Relaxed structures: P212121 BaGeO3(001) on Pbam PbZrO3(011)

3 cells of BaGeO3(001) on 1 of PbZrO3(011), with [010] along [100]; the film is strained by +4.3% and +3.2% in the plane and −2.5% along its normal. The learned potential PET-MAD placed the film on the substrate, for up to three pairs of terminations. DFT then relaxed up to 6 Å on each side of the interface, with the rest of the substrate held and the rest of the film rigid, and the same atoms of each slab alone.

The interface (18 Ba, 18 Ge, 126 O, 24 Pb and 24 Zr atoms), relaxed in r2SCAN+rVV10:
210
Lattice="5.8805 0 0 0 14.369 0 0 0 51.84" pbc="T T F"
O 1.962 10.779 6.695
O 0.887 3.33 7.006
Pb 0.787 1.227 7.439
Pb 1.995 8.685 7.434
O 4.571 1.221 8.112
Zr 1.446 4.715 8.259
O 3.116 5.752 8.311
O 4.006 8.548 8.347
Zr 1.52 11.809 8.26
O 5.697 12.729 8.689
O 0.09 5.978 8.844
O 2.853 13.033 9.008
O 1.382 10.15 9.393
Zr 4.314 6.905 9.535
Pb 4.3 3.116 9.621
Zr 4.43 14.151 9.556
O 1.877 3.508 9.801
Pb 4.558 10.308 9.806
O 0.413 0.813 10.203
O 3.366 1.279 10.641
O 2.672 7.774 10.74
O 5.533 8.262 10.761
O 4.085 5.456 11.161
Zr 1.476 2.117 11.321
Zr 1.469 9.303 11.356
Pb 1.137 13.052 11.423
Pb 1.73 5.789 11.469
O 4.64 13.194 11.515
O 3.015 10.55 11.976
O 0.057 10.751 11.953
O 5.811 3.183 12.194
O 2.872 3.146 12.597
O 1.622 0.632 12.799
Pb 4.129 0.967 13.032
Zr 4.46 4.531 13.016
Pb 4.649 8.094 12.992
Zr 4.36 11.719 13.011
O 1.176 8.431 13.226
O 2.759 5.789 13.566
O 5.699 6.011 13.72
O 0.182 12.675 13.997
O 3.122 12.897 14.151
O 4.705 10.255 14.492
Pb 1.752 3.35 14.685
Zr 1.52 6.967 14.706
Pb 1.231 10.592 14.725
Zr 1.42 14.155 14.701
O 4.259 3.685 14.918
O 2.94 1.213 15.22
O 0 1.095 15.391
O 2.94 8.07 15.692
O 0 7.952 15.862
O 1.319 5.481 16.165
Zr 4.46 2.199 16.376
Pb 4.692 5.816 16.397
Zr 4.36 9.38 16.381
Pb 4.172 12.943 16.357
O 1.764 13.28 16.591
O 0.182 10.638 16.931
O 3.122 10.86 17.086
O 2.759 3.154 17.362
O 5.699 3.377 17.517
O 4.116 0.735 17.857
Pb 1.709 1.071 18.091
Zr 1.52 4.634 18.067
Pb 1.189 8.198 18.051
Zr 1.42 11.816 18.072
O 4.562 8.533 18.283
O 0 6.062 18.586
O 2.94 5.944 18.756
O 0 12.919 19.057
O 2.94 12.801 19.227
O 1.622 10.33 19.53
Pb 4.649 3.423 19.723
Zr 4.36 7.048 19.742
Zr 4.46 14.229 19.747
Pb 4.129 10.665 19.762
O 1.176 3.759 19.956
O 2.759 1.118 20.297
O 5.699 1.34 20.451
O 0.182 8.003 20.728
O 3.122 8.225 20.882
O 4.705 5.584 21.222
Zr 1.52 2.295 21.437
Zr 1.42 9.483 21.432
Pb 1.752 13.047 21.416
Pb 1.231 5.92 21.456
O 4.291 13.365 21.633
O 3.004 10.859 21.902
O 0.047 10.794 22.244
O 2.972 3.405 22.422
O 0.07 3.361 22.588
O 1.242 0.804 22.854
Pb 4.71 1.012 23
Pb 4.175 8.205 23.038
Zr 4.401 4.701 23.118
Zr 4.389 11.877 23.125
O 1.782 8.668 23.341
O 0.198 6.023 23.627
O 3.154 6.228 23.783
O 2.592 12.793 23.863
O 5.517 13.223 24.219
Pb 1.245 3.537 24.708
Pb 1.641 10.542 24.831
O 4.073 10.588 24.777
Zr 1.483 14.231 24.808
Zr 1.467 7.077 24.87
O 4.702 3.867 25.051
O 3.063 1.127 25.155
O 0.213 1.538 25.428
O 5.764 8.053 25.841
O 2.642 8.534 26.03
Zr 4.307 2.066 26.287
O 1.732 5.768 26.297
Zr 4.485 9.381 26.44
Pb 4.851 12.82 26.482
O 1.152 13.323 26.556
Pb 4.056 5.448 26.683
O 5.722 10.834 27.108
O 3.328 3.431 27.313
O 4.453 0.734 27.872
Ba 1.506 7.572 28.436
O 3.961 9.271 28.498
O 5.748 5.164 28.729
Ba 1.704 12.373 28.907
Ba 1.67 3.257 29.171
Ge 5.006 0.81 29.522
O 2.922 5.628 29.65
Ge 5 10.133 29.624
O 0.781 0.388 29.728
O 0.831 9.895 29.682
O 4.647 11.906 29.697
O 4.794 2.528 29.943
Ge 4.625 5.599 29.963
O 5.266 7.215 30.394
O 3.923 14.346 30.639
O 4.431 9.726 31.291
Ge 4.21 12.679 31.314
O 4.911 4.734 31.52
Ge 4.34 3.017 31.615
O 2.611 2.993 31.726
O 2.563 12.302 31.663
Ge 4.643 8.035 31.856
Ba 1.407 0.423 32.375
Ba 1.602 5.565 32.407
O 3.095 7.592 32.445
Ba 1.619 9.97 32.352
O 5.403 12.629 32.545
O 5.307 2.24 32.796
O 0.028 7.86 33.019
O 2.667 0.344 34.689
O 2.667 5.133 34.689
O 2.667 9.923 34.689
Ba 4.419 2.657 35.177
Ba 4.419 7.447 35.177
Ba 4.419 12.236 35.177
O 5.723 0.361 35.776
O 5.723 5.151 35.776
O 5.723 9.941 35.776
Ge 1.536 0.023 35.949
Ge 1.536 4.813 35.949
Ge 1.536 9.602 35.949
O 1.664 3.026 36.241
O 1.664 7.816 36.241
O 1.664 12.606 36.241
O 2.061 0.625 37.567
O 2.061 5.415 37.567
O 2.061 10.204 37.567
Ge 2.178 2.41 37.858
Ge 2.178 7.2 37.858
Ge 2.178 11.989 37.858
O 3.882 2.677 38.034
O 3.882 7.467 38.034
O 3.882 12.256 38.034
Ba 5.183 0.229 38.626
Ba 5.183 5.019 38.626
Ba 5.183 9.808 38.626
O 1.058 2.809 39.107
O 1.058 7.599 39.107
O 1.058 12.389 39.107
O 3.998 0.409 40.932
O 3.998 5.199 40.932
O 3.998 9.989 40.932
Ba 2.248 3.009 41.432
Ba 2.248 7.798 41.432
Ba 2.248 12.588 41.432
O 0.927 0.538 42.097
O 0.927 5.327 42.097
O 0.927 10.117 42.097
Ge 5.088 0.825 42.199
Ge 5.088 5.615 42.199
Ge 5.088 10.405 42.199
O 4.905 2.604 42.416
O 4.905 7.393 42.416
O 4.905 12.183 42.416
O 4.57 0.211 43.807
O 4.57 5.001 43.807
O 4.57 9.79 43.807
Ge 4.553 3.194 44.11
Ge 4.553 7.984 44.11
Ge 4.553 12.774 44.11
O 2.865 2.89 44.344
O 2.865 7.679 44.344
O 2.865 12.469 44.344
Ba 1.484 0.595 44.771
Ba 1.484 5.385 44.771
Ba 1.484 10.175 44.771
O 0.019 2.87 45.111
O 0.019 7.66 45.111
O 0.019 12.45 45.111

The strained slab of P212121 BaGeO3(001) alone (18 Ba, 18 Ge and 54 O atoms), relaxed in r2SCAN+rVV10:
90
Lattice="5.8805 0 0 0 14.369 0 0 0 30.24" pbc="T T F"
O 3.72 0.473 6.898
O 3.72 5.263 6.897
O 3.719 10.055 6.899
Ba 2.232 2.986 7.269
Ba 2.231 7.776 7.269
Ba 2.231 12.566 7.269
O 0.861 0.501 7.692
O 0.86 5.29 7.692
O 0.86 10.079 7.69
Ge 5.05 0.803 7.919
Ge 5.05 5.592 7.919
Ge 5.05 10.382 7.919
O 5.024 2.608 8.226
O 5.025 7.398 8.225
O 5.028 12.187 8.226
O 4.685 0.214 9.608
O 4.683 5.004 9.607
O 4.685 9.794 9.608
Ge 4.506 3.227 9.833
Ge 4.506 8.016 9.833
Ge 4.507 12.806 9.833
O 2.789 2.932 9.937
O 2.789 7.723 9.936
O 2.79 12.511 9.935
Ba 1.464 0.622 10.597
Ba 1.463 5.411 10.597
Ba 1.464 10.201 10.597
O 5.607 2.815 11.094
O 5.606 7.604 11.094
O 5.607 12.393 11.095
O 2.649 0.349 12.91
O 2.649 5.139 12.91
O 2.649 9.928 12.91
Ba 4.401 2.662 13.398
Ba 4.401 7.452 13.398
Ba 4.401 12.241 13.398
O 5.705 0.366 13.997
O 5.705 5.156 13.997
O 5.705 9.946 13.997
Ge 1.518 0.028 14.17
Ge 1.518 4.818 14.17
Ge 1.518 9.608 14.17
O 1.646 3.031 14.462
O 1.646 7.821 14.462
O 1.646 12.611 14.462
O 2.043 0.63 15.788
O 2.043 5.42 15.788
O 2.043 10.209 15.788
Ge 2.16 2.415 16.079
Ge 2.16 7.205 16.079
Ge 2.16 11.995 16.079
O 3.864 2.682 16.255
O 3.864 7.472 16.255
O 3.864 12.261 16.255
Ba 5.166 0.234 16.847
Ba 5.166 5.024 16.847
Ba 5.166 9.813 16.847
O 1.041 2.814 17.328
O 1.041 7.604 17.328
O 1.041 12.394 17.328
O 3.98 0.415 19.153
O 3.98 5.204 19.153
O 3.98 9.994 19.153
Ba 2.23 3.014 19.653
Ba 2.23 7.803 19.653
Ba 2.23 12.593 19.653
O 0.909 0.543 20.318
O 0.909 5.332 20.318
O 0.909 10.122 20.318
Ge 5.071 0.83 20.42
Ge 5.071 5.62 20.42
Ge 5.071 10.41 20.42
O 4.887 2.609 20.637
O 4.887 7.398 20.637
O 4.887 12.188 20.637
O 4.552 0.216 22.028
O 4.552 5.006 22.028
O 4.552 9.795 22.028
Ge 4.535 3.2 22.331
Ge 4.535 7.989 22.331
Ge 4.535 12.779 22.331
O 2.848 2.895 22.565
O 2.848 7.684 22.565
O 2.848 12.474 22.565
Ba 1.466 0.6 22.992
Ba 1.466 5.39 22.992
Ba 1.466 10.18 22.992
O 0.002 2.876 23.331
O 0.002 7.665 23.331
O 0.002 12.455 23.331
